Relaxed point defects in SbMg2Au3O6 (C2/m)

Each is one defect in a periodic cell, named by the atoms that it adds and removes. Nearby atoms may have rearranged, and its site needn't be the most stable one. Unless it was free, the lattice is the bulk crystal's, which may come from another functional.

O in place of one Sb atom (Au18Mg12O37Sb5, charge -5), loosely relaxed in r2SCAN:
72
Lattice="-7.2049 0 6.162 -5.4014 9.3473 0.0027 -8.9992 0 -6.1537" pbc="T T T"
O -12.523 6.143 -5.138
O -9.989 1.984 -4.909
Au -7.134 0.004 -3.125
Au -12.582 3.166 -3.072
Au -7.193 3.158 -3.078
Au -15.284 4.648 -3.072
Au -9.877 4.712 -3.082
Au -12.588 6.193 -3.077
Au -9.946 7.788 -3.097
Au -9.913 1.667 -3.008
Au -15.308 7.695 -3.02
O -7.854 9.241 -1.37
O -15.108 1.832 -1.16
O -12.47 0.008 -1.033
O -7.136 0.008 -1.037
O -9.908 1.514 -0.962
O -4.598 1.532 -1.007
O -12.55 3.219 -0.989
O -7.244 3.187 -1.01
O -4.405 4.61 -0.996
O -15.205 4.736 -0.984
O -9.807 4.681 -0.993
O -17.981 6.143 -1.002
O -12.623 6.167 -0.994
O -7.225 6.171 -1.007
O -10.058 7.794 -1.03
O -15.304 7.861 -0.971
O -1.291 0.107 -0.456
Sb -10.79 0.01 -0.002
Mg -13.602 1.482 -0.007
Mg -8.073 1.567 -0.035
Mg -16.167 2.974 -0.022
Mg -10.773 3.122 0.013
Mg -5.388 3.096 0.006
Sb -18.871 4.666 0.013
Sb -13.49 4.659 0
Sb -8.073 4.705 0.018
Mg -16.183 6.248 -0.002
Mg -10.798 6.24 0.019
Mg -5.342 6.331 -0.021
Mg -13.477 7.795 -0.039
Mg -19.014 7.856 -0.017
Sb -10.799 9.337 -0.039
Mg -2.531 1.522 0.135
Mg -7.856 7.878 0.13
O -8.993 0.009 0.902
O -11.603 1.528 1.004
O -6.283 1.467 0.979
O -14.315 3.192 1.026
O -8.947 3.181 1.002
O -3.588 3.187 1.001
O -6.37 4.558 0.999
O -11.756 4.683 1.018
O -17.152 4.773 1.011
O -14.325 6.182 1.007
O -9.007 6.156 1.004
O -17.003 7.839 0.991
O -11.689 7.864 0.987
O -9.101 9.332 0.994
O -19.58 9.343 1.09
O -6.379 7.341 1.232
Au -14.532 9.307 2.912
Au -11.72 1.558 3.082
Au -6.246 1.578 3.062
Au -8.981 3.13 3.084
Au -11.685 4.663 3.1
Au -14.379 6.208 3.086
Au -8.995 6.18 3.084
Au -11.665 7.76 3.068
Au -8.983 9.345 3.061
O -11.55 7.531 5.003
O -9.029 3.173 5.149

O in place of one Sb atom (Au18Mg12O37Sb5, charge -2, atomic moments summing to 2.8 μB), loosely relaxed in r2SCAN:
72
Lattice="-7.2049 0 6.162 -5.4014 9.3473 0.0027 -8.9992 0 -6.1537" pbc="T T T"
O -9.246 0.497 -5.792
O -9.901 1.569 -5.135
O -12.545 6.14 -5.119
Au -9.862 1.458 -3.074
Au -12.572 3.138 -3.079
Au -7.204 3.154 -3.08
Au -9.887 4.644 -3.087
Au -12.586 6.188 -3.062
Au -15.366 7.73 -3.061
Au -9.901 7.812 -3.071
Au -12.508 9.334 -3.075
O -2.047 0 -1.138
O -15.145 1.804 -1.149
O -9.925 1.485 -1.005
O -4.613 1.509 -1.023
O -12.592 3.201 -1.004
O -7.253 3.169 -1.012
O -4.425 4.617 -0.994
O -15.208 4.739 -1.013
O -9.828 4.667 -1.014
O -17.999 6.14 -0.989
O -12.631 6.177 -0.989
O -7.258 6.159 -1.024
O -15.324 7.849 -0.99
O -9.98 7.823 -0.999
O -17.896 9.341 -1.017
O -12.549 9.335 -1.002
Mg -2.709 1.516 -0.113
Mg -16.171 3.09 -0.11
Mg -13.584 1.499 0.002
Mg -8.103 1.549 -0.001
Mg -10.793 3.111 -0.006
Mg -5.409 3.108 0.011
Sb -13.495 4.665 0.001
Sb -8.097 4.685 0.003
Sb -2.702 4.669 -0.001
Mg -16.201 6.232 0.02
Mg -10.806 6.233 0.019
Mg -5.398 6.369 -0.004
Mg -19.022 7.846 -0.005
Mg -13.504 7.79 0.013
Mg -8.012 7.847 0.001
Sb -16.205 9.338 0.016
Sb -10.816 9.333 0.004
O -3.702 0.019 1.011
O -11.625 1.519 1.004
O -6.287 1.482 0.999
O -3.541 3.139 0.999
O -14.37 3.193 1.017
O -8.963 3.17 0.997
O -17.162 4.635 1.006
O -6.377 4.637 0.997
O -11.774 4.668 1.021
O -9.007 6.144 1.012
O -14.354 6.171 1.018
O -17.036 7.827 1.02
O -11.686 7.853 1.018
O -14.463 9.346 1.005
O -14.195 0.014 1.135
O -6.431 7.604 1.146
Au -9.074 0.005 3.077
Au -11.716 1.526 3.07
Au -6.257 1.571 3.067
Au -9.001 3.139 3.069
Au -11.702 4.659 3.099
Au -6.293 4.688 3.066
Au -14.398 6.196 3.083
Au -9.014 6.179 3.09
Au -11.667 7.763 3.106
Au -9.004 9.339 3.077
O -9.042 3.171 5.138
O -11.614 7.617 5.051

O in place of one Sb atom (Au18Mg12O37Sb5, charge -4, atomic moments summing to 0.9 μB), loosely relaxed in r2SCAN:
72
Lattice="-7.2049 0 6.162 -5.4014 9.3473 0.0027 -8.9992 0 -6.1537" pbc="T T T"
O -12.539 6.15 -5.142
O -10.015 1.951 -4.96
Au -9.915 1.601 -3.05
Au -12.597 3.171 -3.071
Au -7.186 3.154 -3.091
Au -9.882 4.697 -3.097
Au -12.583 6.201 -3.083
Au -9.881 7.81 -3.075
Au -12.514 9.344 -3.12
Au -15.32 7.731 -3.043
O -15.145 1.835 -1.163
O -7.609 9.315 -1.25
O -12.482 0.004 -1.018
O -9.909 1.495 -0.994
O -4.544 1.51 -0.998
O -12.562 3.211 -0.995
O -7.24 3.174 -1.025
O -4.417 4.617 -1.009
O -15.205 4.75 -1.002
O -9.814 4.67 -1.014
O -17.988 6.151 -0.998
O -12.617 6.173 -1.004
O -7.255 6.175 -1.017
O -9.955 7.819 -0.997
O -15.307 7.868 -0.987
O -12.521 9.344 -1.034
O -1.165 0.038 -0.248
Sb -10.796 0.007 0.004
Mg -13.628 1.481 -0.013
Mg -8.079 1.555 -0.044
Mg -16.179 3.015 -0.043
Mg -10.782 3.114 -0.001
Mg -5.392 3.102 -0.006
Sb -18.889 4.676 0.002
Sb -13.492 4.661 -0.01
Sb -8.084 4.685 0
Mg -16.187 6.248 -0.001
Mg -10.8 6.233 0
Mg -5.368 6.335 -0.041
Mg -13.481 7.792 -0.036
Mg -19.031 7.86 -0.013
Sb -10.8 9.341 -0.024
Mg -2.612 1.549 0.136
Mg -8.002 7.81 0.145
O -9.007 0.006 0.931
O -11.596 1.525 1.009
O -6.282 1.478 0.969
O -14.333 3.198 1.017
O -8.952 3.168 0.986
O -3.601 3.203 1.007
O -6.377 4.587 0.985
O -17.159 4.74 0.999
O -11.76 4.68 1.007
O -9.019 6.13 1.007
O -14.328 6.184 1
O -16.995 7.838 1.011
O -11.679 7.856 0.978
O -9.103 9.342 1.015
O -14.2 0 1.091
O -6.424 7.388 1.198
Au -14.391 9.341 2.966
Au -11.681 1.537 3.086
Au -6.257 1.592 3.056
Au -8.994 3.136 3.072
Au -11.694 4.659 3.086
Au -6.292 4.663 3.067
Au -14.388 6.203 3.075
Au -9.008 6.172 3.089
Au -11.664 7.756 3.063
Au -9 9.345 3.082
O -11.577 7.553 5.002
O -9.055 3.17 5.141

O in place of one Au atom (Au17Mg12O37Sb6, charge -1), loosely relaxed in r2SCAN:
72
Lattice="-7.2049 0 6.162 -5.4014 9.3473 0.0027 -8.9992 0 -6.1537" pbc="T T T"
Sb -9.027 0.042 -6.128
O -9.87 1.498 -5.209
O -12.572 6.175 -5.143
Au -12.57 0.013 -3.07
Au -7.229 0.015 -3.078
Au -12.577 3.134 -3.071
Au -7.217 3.141 -3.071
Au -9.911 4.648 -3.074
Au -12.613 6.189 -3.068
Au -9.917 7.806 -3.067
Au -15.311 7.883 -3.072
O -10.124 1.625 -2.435
O -7.121 0.001 -1.006
O -15.296 1.494 -1.022
O -9.926 1.506 -0.954
O -4.525 1.498 -0.995
O -12.637 3.175 -0.988
O -7.234 3.172 -1.003
O -15.239 4.66 -0.988
O -9.83 4.675 -0.997
O -4.437 4.689 -0.998
O -18.052 6.185 -0.991
O -12.645 6.168 -0.992
O -7.242 6.167 -1
O -15.344 7.845 -1
O -9.944 7.839 -0.994
O -17.932 9.342 -0.989
O -7.148 9.299 -1.032
Mg -13.508 1.553 0.008
Mg -8.078 1.556 -0.005
Mg -2.665 1.552 0.035
Mg -16.222 3.077 0.048
Mg -10.812 3.124 -0.004
Mg -5.393 3.119 0.006
Sb -13.512 4.665 0.01
Sb -8.104 4.669 0.001
Sb -2.706 4.677 0.005
Mg -16.211 6.217 0
Mg -10.806 6.229 0.011
Mg -5.41 6.252 0.014
Mg -18.932 7.799 0.011
Mg -13.504 7.79 -0.003
Mg -8.098 7.787 0.01
Sb -16.223 9.322 0.019
Sb -10.795 9.345 0.008
O -14.478 0.002 1.022
O -9.077 0.008 0.999
O -11.666 1.492 1.021
O -6.262 1.5 1.004
O -14.367 3.172 1.026
O -8.966 3.166 1.004
O -3.567 3.178 1.005
O -17.187 4.675 1.017
O -11.78 4.675 1.016
O -6.381 4.672 1.011
O -14.373 6.174 1.01
O -8.967 6.168 1.012
O -17.075 7.828 1.019
O -11.671 7.85 1.014
O -6.273 7.85 1.02
O -9.078 9.34 1.015
Au -11.705 1.514 3.094
Au -6.277 1.518 3.077
Au -9.015 3.157 3.076
Au -11.713 4.683 3.091
Au -6.303 4.662 3.088
Au -14.415 6.189 3.086
Au -9.007 6.207 3.088
Au -11.712 7.836 3.099
Au -14.411 9.325 3.076
O -9.056 3.198 5.14
O -11.763 7.869 5.173

Mg in place of one O atom (Au18Mg13O35Sb6, charge +2), loosely relaxed in r2SCAN:
72
Lattice="-7.2049 0 6.162 -5.4014 9.3473 0.0027 -8.9992 0 -6.1537" pbc="T T T"
O -9.883 1.474 -5.139
O -12.537 6.167 -5.143
Au -7.138 0.074 -3.122
Au -12.59 3.11 -3.133
Au -9.971 4.75 -3.104
Au -12.601 6.183 -3.091
Au -9.913 7.665 -3.072
Au -17.973 9.33 -3.051
Au -10.021 1.416 -3.047
Au -7.772 3.04 -3.013
Au -15.282 7.826 -3.012
O -4.508 1.453 -1.162
O -15.446 1.491 -1.07
O -12.489 9.343 -1.062
O -12.59 3.123 -1.038
O -7.247 3.168 -0.972
O -15.231 4.627 -1.03
O -4.413 4.706 -0.994
O -9.787 4.759 -1.038
O -12.591 6.147 -1.019
O -18.02 6.157 -1.017
O -7.197 6.15 -1.022
O -9.903 7.813 -1.027
O -7.109 9.295 -1.018
O -12.48 0.006 -0.936
O -9.974 1.465 -0.936
O -15.331 7.865 -0.94
Mg -13.626 1.506 -0.305
Mg -10.695 3.191 -0.237
Sb -5.35 0.011 -0.072
Mg -2.709 1.538 -0.071
Mg -5.367 3.088 -0.073
Sb -13.501 4.664 -0.091
Mg -8.071 1.53 0.018
Mg -16.232 3.08 -0.018
Sb -8.062 4.68 0.019
Mg -16.183 6.207 -0.021
Mg -5.378 6.232 0.026
Mg -10.76 6.254 0.014
Mg -18.879 7.774 0.009
Mg -13.458 7.777 -0.03
Mg -8.078 7.776 0.002
Sb -5.412 9.323 0.017
Sb -16.177 9.316 0.204
O -14.456 0.051 0.974
O -6.21 1.499 0.956
O -14.24 3.095 0.964
O -9.004 3.186 0.985
O -3.553 3.152 0.961
O -11.801 4.513 1.016
O -17.164 4.635 0.999
O -6.339 4.65 1.007
O -14.324 6.1 1.001
O -8.928 6.173 1.018
O -17.074 7.689 1.041
O -11.615 7.859 0.987
O -14.311 9.273 1.037
O -9.056 9.339 1.001
O -6.237 7.83 1.053
Mg -12.674 3.048 2.255
Au -11.354 1.04 2.658
Au -6.304 1.532 3.014
Au -9.075 3.151 3.049
Au -6.29 4.632 3.056
Au -11.517 5.053 3.127
Au -14.349 6.081 3.071
Au -8.903 6.211 3.081
Au -11.64 7.899 3.063
Au -14.239 9.247 3.087
O -9.051 3.17 5.109
O -11.718 7.86 5.145
Sb -9.89 4.664 6.15

Mg in place of one O atom (Au18Mg13O35Sb6, charge -2), loosely relaxed in r2SCAN:
72
Lattice="-7.2049 0 6.162 -5.4014 9.3473 0.0027 -8.9992 0 -6.1537" pbc="T T T"
O -9.902 1.485 -5.25
O -12.545 6.158 -5.141
Au -9.923 1.478 -3.214
Au -12.555 3.07 -3.077
Au -9.832 4.726 -3.052
Au -14.908 4.78 -3.067
Au -12.488 6.212 -3.061
Au -9.934 7.845 -3.076
Au -12.681 9.278 -3.087
Au -7.254 3.169 -3.019
Au -15.324 7.825 -3.001
O -9.974 1.405 -1.22
O -4.363 4.657 -1.054
O -15.409 1.465 -1.036
O -4.54 1.481 -0.974
O -12.684 3.095 -0.978
O -15.174 4.707 -0.978
O -9.761 4.793 -0.993
O -18.032 6.188 -0.972
O -12.644 6.157 -0.979
O -9.949 7.876 -1.024
O -18.074 9.337 -0.998
O -12.537 9.284 -1.031
O -7.17 9.256 -1.009
O -7.231 3.204 -0.936
O -7.248 6.111 -0.878
O -15.375 7.855 -0.917
Mg -10.75 3.163 -0.475
Mg -8.129 1.51 -0.211
Mg -2.742 1.546 -0.061
Mg -5.376 3.095 -0.059
Sb -5.389 0.032 -0.014
Mg -13.618 1.527 -0.029
Mg -16.229 3.113 -0.029
Sb -18.881 4.657 0.012
Mg -16.19 6.232 0.046
Mg -5.4 6.19 -0.028
Mg -10.785 6.256 -0.015
Mg -8.128 7.74 0.017
Mg -18.921 7.762 0.02
Mg -13.513 7.781 0.031
Sb -5.448 9.298 -0.015
Sb -10.891 0.038 0.116
Sb -13.491 4.657 0.068
Sb -8.125 4.572 0.369
O -9.271 2.833 0.725
O -11.73 4.634 0.947
O -6.328 1.496 0.988
O -14.437 3.171 1.011
O -3.519 3.152 1.014
O -17.146 4.656 1.024
O -6.091 4.664 1.038
O -11.662 7.861 0.999
O -19.947 9.311 1
O -9.071 9.342 1.03
O -14.324 6.151 1.108
O -9.076 6.34 1.068
O -17.144 7.701 1.053
O -6.27 7.834 1.053
O -14.339 9.333 1.072
Mg -9.819 1.99 2.332
Au -12.236 1.533 2.527
Au -6.415 1.531 3.042
Au -11.602 4.532 3.032
Au -3.68 0.04 3.095
Au -8.419 3.872 3.098
Au -9.116 6.488 3.121
Au -11.707 7.797 3.065
Au -14.342 9.085 3.106
Au -14.368 6.111 3.22
O -9.043 3.177 5.146
O -11.774 7.809 5.144

Mg in place of one O atom (Au18Mg13O35Sb6, charge -4), loosely relaxed in r2SCAN:
72
Lattice="-7.2049 0 6.162 -5.4014 9.3473 0.0027 -8.9992 0 -6.1537" pbc="T T T"
Sb -8.982 0.016 -5.956
Sb -11.706 4.7 -5.93
O -10.017 1.69 -5.124
O -12.796 6.635 -5.061
Au -7.583 0.267 -3.305
Au -9.915 1.801 -3.091
Au -12.666 3.069 -3.096
Au -7.144 3.121 -3.072
Au -15.266 4.636 -3.08
Au -9.794 4.729 -3.08
Au -12.692 6.266 -3.053
Au -15.281 7.692 -3.096
Au -9.641 7.771 -2.99
Au -12.134 0.076 -2.865
Mg -19.056 7.79 -1.379
O -4.588 1.492 -1.076
O -9.827 1.684 -1.051
O -17.935 6.196 -1.053
O -15.201 7.717 -1.054
O -7.112 0.02 -0.963
O -1.721 0.045 -0.978
O -15.328 1.61 -0.995
O -12.586 3.226 -1.027
O -7.244 3.176 -0.988
O -15.166 4.682 -1.023
O -9.845 4.693 -1.008
O -4.503 4.699 -0.982
O -12.585 6.157 -1.007
O -7.296 6.158 -1.028
O -9.94 7.825 -0.971
Sb -10.929 0.001 -0.242
O -18.691 9.15 -0.129
Sb -5.421 0.025 0.012
Mg -8.12 1.536 0.02
Mg -2.74 1.557 -0.029
Mg -13.512 1.684 -0.045
Mg -16.225 3.141 -0.019
Mg -10.767 3.128 0.013
Mg -5.415 3.112 -0.026
Sb -13.46 4.698 0.006
Sb -8.113 4.667 -0.002
Mg -16.144 6.242 -0.004
Mg -10.797 6.24 0.004
Mg -5.454 6.267 0.001
Mg -8.14 7.838 -0.002
Mg -13.505 7.855 -0.015
O -9.154 0.043 0.942
O -11.655 1.579 0.935
O -6.309 1.514 1.045
O -3.761 2.915 1.043
O -14.308 3.21 1.003
O -8.962 3.198 1.044
O -11.736 4.679 1.025
O -6.396 4.669 1.012
O -8.993 6.149 0.989
O -14.263 6.194 1.016
O -6.474 7.728 1.033
O -11.689 7.811 0.968
O -9.134 9.332 1.021
O -16.819 4.704 1.073
O -16.816 7.783 1.114
Mg -18.771 8.104 1.434
Au -11.788 1.495 2.996
Au -8.892 6.134 3.042
Au -11.958 7.801 2.971
Au -9.04 0.11 3.059
Au -6.293 1.559 3.117
Au -9.021 3.156 3.128
Au -11.712 4.667 3.126
Au -14.373 6.142 3.075
O -12.011 7.774 4.997
O -9.067 3.198 5.173

Mg in place of one O atom (Au18Mg13O35Sb6, charge +1, atomic moments summing to 0.8 μB), loosely relaxed in r2SCAN:
72
Lattice="-7.2049 0 6.162 -5.4014 9.3473 0.0027 -8.9992 0 -6.1537" pbc="T T T"
O -9.896 1.459 -5.15
O -12.532 6.171 -5.15
Au -7.141 0.063 -3.121
Au -10.054 1.386 -3.062
Au -12.577 3.103 -3.135
Au -9.947 4.753 -3.098
Au -12.588 6.2 -3.102
Au -9.905 7.702 -3.07
Au -17.991 9.31 -3.057
Au -7.838 2.963 -2.998
Au -15.277 7.807 -3.013
O -4.509 1.448 -1.111
O -15.436 1.489 -1.054
O -12.579 3.11 -1.061
O -12.489 9.335 -1.056
O -9.966 1.467 -0.967
O -15.241 4.634 -1.037
O -4.409 4.682 -0.972
O -9.782 4.752 -1.033
O -7.186 6.141 -1.026
O -18.011 6.152 -1.017
O -12.595 6.165 -1.036
O -9.904 7.806 -1.022
O -17.907 9.336 -0.96
O -7.115 9.29 -1.023
O -7.216 3.166 -0.944
O -15.335 7.862 -0.936
Mg -13.609 1.504 -0.273
Mg -10.697 3.178 -0.219
Sb -5.35 0.007 -0.061
Mg -2.713 1.529 -0.074
Mg -5.359 3.074 -0.058
Sb -13.494 4.662 -0.12
Mg -8.071 1.529 0.013
Mg -16.217 3.079 0.004
Sb -8.051 4.668 0.017
Mg -16.179 6.208 -0.01
Mg -10.764 6.236 0.025
Mg -5.371 6.22 0.021
Mg -18.877 7.772 0.002
Mg -13.464 7.779 -0.027
Mg -8.078 7.766 -0.008
Sb -5.414 9.316 0.012
Sb -16.19 9.326 0.199
O -14.227 3.114 0.935
O -14.462 0.035 0.969
O -6.22 1.49 0.98
O -3.54 3.141 0.972
O -9.004 3.184 0.985
O -11.798 4.535 0.976
O -17.158 4.634 1.004
O -6.329 4.657 1.017
O -14.317 6.097 0.989
O -8.914 6.169 1.014
O -17.088 7.672 1.045
O -6.236 7.819 1.043
O -11.619 7.852 0.986
O -14.301 9.279 1.037
O -9.05 9.317 1.007
Mg -12.718 3.182 2.292
Au -11.415 1.142 2.598
Au -6.316 1.535 3.031
Au -9.091 3.146 3.053
Au -6.29 4.631 3.057
Au -11.449 5.145 3.135
Au -14.325 6.058 3.062
Au -8.865 6.217 3.079
Au -11.66 7.928 3.058
Au -14.281 9.269 3.082
O -9.039 3.165 5.119
O -11.726 7.853 5.14
Sb -9.886 4.657 6.153

Mg in place of one O atom (Au18Mg13O35Sb6, charge -1, atomic moments summing to 0.8 μB), loosely relaxed in r2SCAN:
72
Lattice="-7.2049 0 6.162 -5.4014 9.3473 0.0027 -8.9992 0 -6.1537" pbc="T T T"
O -12.509 6.18 -5.196
O -9.841 1.489 -5.131
Au -7.116 3.038 -3.098
Au -9.887 4.649 -3.106
Au -14.983 4.829 -3.115
Au -12.525 6.212 -3.118
Au -9.922 7.764 -3.135
Au -12.713 9.288 -3.094
Au -9.875 1.552 -3.015
Au -12.523 3.123 -3.029
Au -15.337 7.883 -3.049
O -15.418 1.486 -1.063
O -15.186 4.678 -1.063
O -4.395 4.663 -1.063
O -18.033 6.124 -1.068
O -9.927 7.885 -1.088
O -12.571 0.002 -1.012
O -7.135 0.007 -1.033
O -1.759 0.016 -1.009
O -4.405 1.535 -1.033
O -7.189 3.093 -1.032
O -9.871 4.71 -1.043
O -12.647 6.149 -1.042
O -7.212 6.196 -1.018
O -15.37 7.898 -0.977
O -9.94 1.551 -0.938
O -12.589 3.118 -0.942
Mg -13.616 1.533 -0.166
Sb -5.368 0.049 -0.1
Mg -16.256 3.097 -0.084
Mg -16.189 6.215 -0.056
Mg -5.357 6.261 -0.06
Mg -18.887 7.767 -0.061
Mg -5.381 3.119 -0.032
Mg -10.742 3.184 0.009
Sb -13.496 4.655 0.008
Mg -10.781 6.269 -0.047
Mg -13.493 7.776 -0.042
Mg -8.115 7.803 -0.021
Sb -5.436 9.328 -0.015
Mg -8.162 1.547 0.123
Sb -8.054 4.7 0.067
Sb -10.835 0.016 0.177
Mg -2.707 1.557 0.198
O -14.426 3.165 0.941
O -17.151 4.623 0.949
O -11.64 7.88 0.934
O -6.233 1.502 0.971
O -11.777 4.721 1.002
O -6.065 4.771 1.005
O -14.361 6.143 0.998
O -9.032 6.368 1.002
O -17.115 7.647 0.99
O -6.277 7.851 1.007
O -19.927 9.3 0.959
O -9.09 9.338 1.008
O -3.551 3.202 1.059
O -14.363 9.199 1.068
O -9.725 2.486 1.612
Au -12.253 1.263 2.168
Au -8.168 3.533 2.577
Au -6.268 1.469 3.031
Au -9.045 6.262 3.033
Au -11.692 7.821 3.003
Au -11.703 4.702 3.058
Au -14.408 6.147 3.076
Au -14.358 9.237 3.105
Au -9.033 9.322 3.087
Mg -10.35 2.288 3.571
O -9.179 3.086 5.108
O -11.763 7.855 5.09
Sb -9.887 4.644 6.131

Mg in place of one O atom (Au18Mg13O35Sb6, charge -5, atomic moments summing to 0.8 μB), loosely relaxed in r2SCAN:
72
Lattice="-7.2049 0 6.162 -5.4014 9.3473 0.0027 -8.9992 0 -6.1537" pbc="T T T"
Sb -8.974 0.008 -5.961
Sb -11.705 4.707 -5.919
O -10.023 1.69 -5.127
O -12.81 6.628 -5.056
Au -7.551 0.308 -3.323
Au -9.918 1.783 -3.09
Au -12.661 3.068 -3.098
Au -7.147 3.134 -3.069
Au -15.265 4.63 -3.08
Au -9.798 4.722 -3.079
Au -12.704 6.259 -3.051
Au -15.292 7.698 -3.096
Au -9.641 7.752 -2.986
Au -12.194 0.091 -2.867
Mg -19.051 7.82 -1.385
O -4.598 1.509 -1.087
O -9.802 1.725 -1.052
O -15.17 7.668 -1.06
O -1.726 0.043 -0.987
O -15.324 1.631 -0.994
O -12.586 3.229 -1.027
O -7.239 3.183 -0.986
O -15.167 4.674 -1.016
O -9.845 4.697 -1.001
O -4.499 4.699 -0.975
O -12.576 6.148 -1.007
O -17.946 6.203 -1.047
O -7.301 6.155 -1.027
O -9.947 7.811 -0.98
O -7.117 0.018 -0.95
Sb -10.914 0 -0.231
O -18.745 9.148 -0.096
Sb -5.424 0.028 -0.006
Mg -8.116 1.535 0.022
Mg -2.741 1.557 -0.037
Mg -13.508 1.68 -0.031
Mg -16.227 3.135 -0.014
Mg -10.766 3.13 0.012
Mg -5.415 3.112 -0.025
Sb -13.46 4.696 0.006
Sb -8.114 4.668 0.001
Mg -16.143 6.24 -0.008
Mg -10.794 6.238 0.003
Mg -5.46 6.266 -0.001
Mg -8.143 7.841 -0.012
Mg -13.5 7.852 -0.014
O -11.659 1.613 0.95
O -9.125 0.04 0.96
O -6.303 1.518 1.041
O -3.761 2.918 1.038
O -14.304 3.216 1.007
O -8.958 3.2 1.049
O -11.734 4.685 1.025
O -6.397 4.666 1.006
O -8.995 6.149 0.991
O -14.257 6.192 1.016
O -6.49 7.708 1.029
O -11.681 7.807 0.956
O -9.138 9.341 0.958
O -16.811 4.699 1.068
O -16.824 7.746 1.136
Mg -18.773 8.09 1.446
Au -11.791 1.525 2.997
Au -8.894 6.139 3.047
Au -11.951 7.778 2.956
Au -9.024 0.105 3.064
Au -6.284 1.558 3.117
Au -9.022 3.156 3.133
Au -11.705 4.672 3.13
Au -14.371 6.138 3.076
O -12.01 7.744 4.976
O -9.069 3.203 5.178

Mg in place of one Sb atom (Au18Mg13O36Sb5, charge -3), relaxed in r2SCAN:
72
Lattice="-7.2049 0 6.162 -5.4014 9.3473 0.0027 -8.9992 0 -6.1537" pbc="T T T"
O -9.91 1.574 -5.122
O -12.551 6.15 -5.127
Au -9.914 1.544 -3.119
Au -12.601 3.147 -3.078
Au -7.2 3.149 -3.067
Au -9.9 4.675 -3.086
Au -12.597 6.193 -3.063
Au -15.315 7.807 -3.115
Au -9.904 7.82 -3.076
Au -12.572 9.346 -3.113
O -12.502 0.002 -1.011
O -1.812 0.002 -1.036
O -9.924 1.493 -1.016
O -4.56 1.509 -0.996
O -15.293 1.58 -1.026
O -12.624 3.183 -0.996
O -7.244 3.167 -0.995
O -15.227 4.689 -0.994
O -9.834 4.673 -1.004
O -4.437 4.665 -0.994
O -18.035 6.174 -0.991
O -12.634 6.173 -0.986
O -7.255 6.154 -1.024
O -9.96 7.839 -0.994
O -15.325 7.853 -1.012
O -12.532 9.346 -1.008
Sb -5.408 0.001 0.007
Mg -0.001 0 -0.001
Mg -13.585 1.503 0.006
Mg -8.103 1.547 0.002
Mg -2.622 1.511 -0.002
Mg -16.207 3.017 0.006
Mg -10.804 3.103 -0.013
Mg -5.398 3.112 0.017
Sb -13.507 4.663 0.005
Sb -8.099 4.683 0.002
Mg -16.209 6.234 -0.01
Mg -10.802 6.242 0.02
Mg -5.4 6.329 0.002
Mg -18.985 7.836 0.01
Mg -13.504 7.799 0.005
Mg -8.022 7.844 0.001
Sb -16.198 9.346 0
O -9.075 0 1.015
O -11.646 1.508 1.001
O -6.282 1.493 1.019
O -14.352 3.192 1.03
O -8.972 3.173 0.994
O -3.571 3.172 0.998
O -17.169 4.681 1.002
O -11.773 4.673 1.011
O -6.379 4.657 1.001
O -14.363 6.179 1.001
O -8.982 6.164 1.003
O -17.047 7.838 1.004
O -6.315 7.766 1.033
O -11.682 7.853 1.022
O -19.795 9.344 1.043
O -9.105 9.346 1.018
Au -9.035 0.002 3.12
Au -3.603 0.001 3.079
Au -11.703 1.527 3.084
Au -6.291 1.543 3.122
Au -9.009 3.154 3.071
Au -11.706 4.672 3.093
Au -6.303 4.674 3.08
Au -14.406 6.199 3.073
Au -9.005 6.202 3.085
Au -11.693 7.807 3.125
O -9.056 3.197 5.135
O -11.697 7.772 5.13
Sb -9.906 4.673 6.162

Mg in place of one Sb atom (Au18Mg13O36Sb5, charge -2, atomic moments summing to 1 μB), relaxed in r2SCAN:
72
Lattice="-7.2049 0 6.162 -5.4014 9.3473 0.0027 -8.9992 0 -6.1537" pbc="T T T"
O -9.904 1.569 -5.121
O -12.551 6.153 -5.128
Au -9.907 1.533 -3.119
Au -12.599 3.149 -3.077
Au -7.198 3.153 -3.069
Au -9.901 4.672 -3.085
Au -12.594 6.199 -3.066
Au -15.321 7.81 -3.116
Au -9.898 7.835 -3.078
Au -12.578 9.335 -3.116
O -12.502 0.001 -1.014
O -1.808 0.001 -1.042
O -9.924 1.489 -1.018
O -4.563 1.504 -1.003
O -15.291 1.574 -1.034
O -12.625 3.181 -1
O -7.242 3.167 -0.999
O -15.225 4.688 -0.999
O -9.833 4.672 -1.007
O -4.434 4.665 -1
O -18.033 6.173 -0.997
O -12.636 6.174 -0.991
O -7.256 6.154 -1.024
O -9.959 7.841 -1.002
O -15.328 7.853 -1.017
O -12.533 9.344 -1.015
Sb -10.797 0 -0.002
Mg -0.001 0 -0.002
Mg -13.581 1.505 0.007
Mg -8.102 1.55 0
Mg -2.621 1.512 0.002
Mg -16.207 3.019 0.007
Mg -10.804 3.104 -0.011
Mg -5.397 3.115 0.014
Sb -13.505 4.665 0.005
Sb -8.101 4.681 0.003
Sb -2.701 4.673 0
Mg -16.209 6.232 -0.007
Mg -10.802 6.242 0.018
Mg -5.4 6.327 0
Mg -18.986 7.834 0.006
Mg -13.504 7.797 0.006
Mg -8.026 7.841 0
Sb -10.81 9.346 0.009
O -9.073 0.002 1.022
O -11.648 1.505 1.009
O -6.279 1.493 1.023
O -14.351 3.192 1.031
O -8.971 3.171 0.998
O -3.573 3.173 1.004
O -17.172 4.681 1.007
O -11.773 4.675 1.014
O -6.381 4.658 1.006
O -14.364 6.179 1.006
O -8.981 6.165 1.007
O -17.044 7.842 1.01
O -6.316 7.772 1.041
O -11.682 7.857 1.024
O -19.798 9.346 1.049
O -9.104 9.346 1.021
Au -9.029 0.013 3.122
Au -3.603 0.001 3.079
Au -11.71 1.514 3.084
Au -6.287 1.539 3.122
Au -9.013 3.15 3.073
Au -11.705 4.675 3.092
Au -6.304 4.674 3.08
Au -14.409 6.195 3.076
Au -9.007 6.2 3.085
Au -11.699 7.816 3.126
O -9.056 3.194 5.135
O -11.703 7.777 5.128
